Relaxed surfaces of Ca2Pt7InP3 (I-4m2)

Miller indices refer to the conventional cell with roughly a = 4.1 Å, c = 27.4 Å. A slab's termination, or an adsorbate's site, needn't be the most stable one. Unless it was free, the lattice is the bulk crystal's, which may come from another functional.

A (116) slab with CH3 added as an adsorbate (CCa16H3In8P24Pt56), relaxed in RPBE with the first 52 atoms held:
108
Lattice="11.6194 0 0 0 16.3156 0 0 0 23.6445" pbc="T T F"
Pt 5.539 8.705 6.211
Pt 11.349 8.705 6.211
P 0.057 2.763 6.444
P 5.867 2.763 6.444
P 4.481 6.698 6.635
P 10.29 6.698 6.635
Ca 2.802 9.611 6.674
Ca 8.612 9.611 6.674
In 0.011 14.824 6.824
In 5.821 14.824 6.824
Ca 2.938 3.852 6.863
Ca 8.748 3.852 6.863
Pt 1.472 1.031 7.051
Pt 7.282 1.031 7.051
Pt 4.399 1.087 7.095
Pt 10.209 1.087 7.095
Pt 1.535 12.478 7.143
Pt 4.292 12.465 7.13
Pt 7.345 12.478 7.143
Pt 10.101 12.465 7.13
Pt 2.932 14.884 7.148
Pt 8.742 14.884 7.148
Pt 0.033 4.907 7.273
Pt 5.842 4.907 7.273
P -0.001 10.687 7.296
P 5.809 10.687 7.296
Pt 2.915 6.833 8.4
Pt 8.725 6.833 8.4
P 2.905 1.361 8.914
P 8.715 1.361 8.914
Ca 0.012 7.764 9.107
Ca 5.822 7.764 9.107
P 1.447 5.08 9.174
P 7.257 5.08 9.174
Pt 1.429 10.608 9.287
Pt 4.359 10.63 9.29
Pt 7.239 10.608 9.287
Pt 10.169 10.63 9.29
Ca 0.009 2.39 9.53
Ca 5.819 2.39 9.53
Pt 0.004 13.299 9.503
In 2.904 13.274 9.471
Pt 5.813 13.299 9.503
In 8.714 13.274 9.471
Pt 4.374 15.822 9.472
Pt 10.184 15.822 9.472
Pt 1.439 15.862 9.494
Pt 7.249 15.862 9.494
P 2.9 8.756 9.74
P 8.71 8.756 9.74
Pt 2.913 3.389 10.059
Pt 8.723 3.389 10.059
Pt 0.015 5.168 11.091
Pt 5.802 5.17 11.087
P 5.803 16.114 11.404
P 11.609 16.114 11.403
Ca 8.73 6.171 11.61
Pt 4.354 9.01 11.635
Pt 2.906 11.571 11.642
Pt 8.717 11.569 11.637
Ca 2.911 6.156 11.656
Pt 1.48 9.036 11.676
Pt 7.281 9.048 11.668
Pt 10.159 9.013 11.651
In 0.003 11.591 11.667
In 5.806 11.595 11.67
Pt 1.453 14.242 11.854
Pt 7.265 14.238 11.851
Pt 4.331 14.266 11.858
Pt 10.145 14.253 11.854
Ca 2.91 0.795 12.036
Ca 8.723 0.785 12.036
P 4.346 3.48 11.986
P 10.158 3.475 11.961
P 0.024 7.201 12.242
P 5.806 7.205 12.234
Pt 5.822 1.718 12.744
Pt 11.609 1.714 12.751
P 2.901 14.186 13.85
P 8.712 14.172 13.846
Pt 8.756 3.642 13.873
Pt 2.921 3.658 13.911
Pt 7.316 7.465 14.044
Pt 0.034 9.982 13.99
Pt 5.828 9.977 13.992
Pt 1.389 12.404 14.011
Pt 4.436 12.391 13.999
Pt 7.191 12.396 14.008
Pt 10.251 12.382 13.999
Pt 1.534 7.454 14.093
Pt 4.36 7.507 14.097
Pt 10.197 7.522 14.092
Ca 0.028 4.702 14.234
Ca 5.881 4.704 14.223
In 2.919 10.03 14.308
In 8.721 10.041 14.309
P 1.563 1.884 14.509
P 7.385 1.853 14.512
Ca 5.704 15.255 14.468
Ca 11.51 15.251 14.465
P 8.782 5.789 14.699
P 2.992 5.787 14.907
Pt 2.619 16.182 14.921
Pt 8.441 16.157 14.93
C 3.068 5.584 16.777
H 2.182 5.046 17.142
H 3.954 5.001 17.067
H 3.118 6.574 17.246

A (116) slab with CH3 added as an adsorbate (CCa16H3In8P24Pt56), relaxed in RPBE with the first 52 atoms held:
108
Lattice="11.6194 0 0 0 16.3156 0 0 0 23.6445" pbc="T T F"
Pt 5.539 8.705 6.211
Pt 11.349 8.705 6.211
P 0.057 2.763 6.444
P 5.867 2.763 6.444
P 4.481 6.698 6.635
P 10.29 6.698 6.635
Ca 2.802 9.611 6.674
Ca 8.612 9.611 6.674
In 0.011 14.824 6.824
In 5.821 14.824 6.824
Ca 2.938 3.852 6.863
Ca 8.748 3.852 6.863
Pt 1.472 1.031 7.051
Pt 7.282 1.031 7.051
Pt 4.399 1.087 7.095
Pt 10.209 1.087 7.095
Pt 1.535 12.478 7.143
Pt 4.292 12.465 7.13
Pt 7.345 12.478 7.143
Pt 10.101 12.465 7.13
Pt 2.932 14.884 7.148
Pt 8.742 14.884 7.148
Pt 0.033 4.907 7.273
Pt 5.842 4.907 7.273
P -0.001 10.687 7.296
P 5.809 10.687 7.296
Pt 2.915 6.833 8.4
Pt 8.725 6.833 8.4
P 2.905 1.361 8.914
P 8.715 1.361 8.914
Ca 0.012 7.764 9.107
Ca 5.822 7.764 9.107
P 1.447 5.08 9.174
P 7.257 5.08 9.174
Pt 1.429 10.608 9.287
Pt 4.359 10.63 9.29
Pt 7.239 10.608 9.287
Pt 10.169 10.63 9.29
Ca 0.009 2.39 9.53
Ca 5.819 2.39 9.53
Pt 0.004 13.299 9.503
In 2.904 13.274 9.471
Pt 5.813 13.299 9.503
In 8.714 13.274 9.471
Pt 4.374 15.822 9.472
Pt 10.184 15.822 9.472
Pt 1.439 15.862 9.494
Pt 7.249 15.862 9.494
P 2.9 8.756 9.74
P 8.71 8.756 9.74
Pt 2.913 3.389 10.059
Pt 8.723 3.389 10.059
Pt 0 5.187 11.076
Pt 5.822 5.159 11.089
P 5.795 16.121 11.405
P 11.603 16.123 11.417
Ca 2.915 6.168 11.613
Ca 8.72 6.172 11.614
Pt 4.347 9.006 11.648
Pt 2.915 11.572 11.64
Pt 8.715 11.573 11.64
Pt 7.275 9.049 11.673
Pt 10.148 9.018 11.653
Pt 1.47 9.057 11.671
In 0.001 11.602 11.669
In 5.812 11.595 11.668
Pt 10.138 14.258 11.848
Pt 1.457 14.248 11.851
Pt 7.259 14.248 11.855
Pt 4.333 14.261 11.853
Ca 2.873 0.818 12.039
Ca 8.725 0.794 12.036
P 4.345 3.477 11.974
P 10.175 3.481 11.963
P 0 7.21 12.231
P 5.805 7.185 12.23
Pt 5.804 1.721 12.758
Pt 11.604 1.725 12.81
P 8.713 14.185 13.845
Pt 8.758 3.646 13.855
Pt 2.955 3.68 13.895
P 2.916 14.181 13.856
Pt 1.501 7.486 14.048
Pt 7.299 7.468 14.049
Pt 0.026 9.992 13.991
Pt 5.846 9.982 13.997
Pt 1.393 12.406 14.004
Pt 4.441 12.384 13.992
Pt 7.192 12.409 14.009
Pt 10.251 12.393 13.994
Pt 4.37 7.529 14.096
Pt 10.176 7.535 14.088
Ca 0.04 4.747 14.209
Ca 5.847 4.704 14.28
In 2.918 10.048 14.329
In 8.725 10.053 14.329
Ca 11.537 15.214 14.44
P 7.388 1.865 14.515
Ca 5.698 15.266 14.475
P 1.49 1.953 14.695
P 2.954 5.811 14.721
P 8.769 5.79 14.687
Pt 2.649 16.235 14.81
Pt 8.448 16.171 14.923
H 11.575 3.197 16.334
C 0.679 2.362 16.365
H 0.113 1.499 16.74
H 1.465 2.615 17.088
